Relaxed structures: CsKMgSe2

In CsKMgSe2, every Mg atom was replaced by Zn or Cd. Each began in the structure of CsKMgSe2, and the atoms and the lattice relaxed within its symmetry.

CsKMgSe2 (P-4m2), relaxed in LDA (VASP):
{"group": "P-4m2", "cell": {"a": 4.755, "c": 7.094}, "sites": [["Cs", "1d", 0, 0, 0.5], ["K", "1c", 0.5, 0.5, 0.5], ["Mg", "1a", 0, 0, 0], ["Se", "2g", 0, 0.5, 0.8169]]}

CsKMgSe2 (P-4m2), relaxed in vdW-DF-C09 (SIESTA):
{"group": "P-4m2", "cell": {"a": 4.849, "c": 7.174}, "sites": [["Cs", "1d", 0, 0, 0.5], ["K", "1c", 0.5, 0.5, 0.5], ["Mg", "1a", 0, 0, 0], ["Se", "2g", 0, 0.5, 0.8149]]}

CsKZnSe2 (P-4m2), unstable to distortion according to a learned potential, relaxed in vdW-DF-C09 (SIESTA):
{"group": "P-4m2", "cell": {"a": 4.813, "c": 6.848}, "sites": [["Cs", "1d", 0, 0, 0.5], ["K", "1c", 0.5, 0.5, 0.5], ["Se", "2g", 0, 0.5, 0.8281], ["Zn", "1a", 0, 0, 0]]}

CsKCdSe2 (P-4m2), relaxed in LDA (VASP):
{"group": "P-4m2", "cell": {"a": 4.824, "c": 7.049}, "sites": [["Cd", "1a", 0, 0, 0], ["Cs", "1d", 0, 0, 0.5], ["K", "1c", 0.5, 0.5, 0.5], ["Se", "2g", 0, 0.5, 0.8125]]}

CsKCdSe2 (P-4m2), relaxed in r2SCAN (VASP):
{"group": "P-4m2", "cell": {"a": 4.963, "c": 7.217}, "sites": [["Cd", "1a", 0, 0, 0], ["Cs", "1d", 0, 0, 0.5], ["K", "1c", 0.5, 0.5, 0.5], ["Se", "2g", 0, 0.5, 0.8135]]}

CsKCdSe2 (P-4m2), relaxed in vdW-DF-C09 (SIESTA):
{"group": "P-4m2", "cell": {"a": 4.943, "c": 7.089}, "sites": [["Cd", "1a", 0, 0, 0], ["Cs", "1d", 0, 0, 0.5], ["K", "1c", 0.5, 0.5, 0.5], ["Se", "2g", 0, 0.5, 0.8105]]}

CsKCdSe2 (P-4m2), held on the lattice of CsKMgSe2, relaxed in PBEsol (GPAW):
{"group": "P-4m2", "cell": {"a": 4.839, "c": 7.144}, "sites": [["Cd", "1a", 0, 0, 0], ["Cs", "1d", 0, 0, 0.5], ["K", "1c", 0.5, 0.5, 0.5], ["Se", "2g", 0, 0.5, 0.8123]]}

CsKCdSe2 (P-4m2), held on the lattice of CsKMgSe2, relaxed in vdW-DF-C09 (SIESTA):
{"group": "P-4m2", "cell": {"a": 4.849, "c": 7.174}, "sites": [["Cd", "1a", 0, 0, 0], ["Cs", "1d", 0, 0, 0.5], ["K", "1c", 0.5, 0.5, 0.5], ["Se", "2g", 0, 0.5, 0.8091]]}
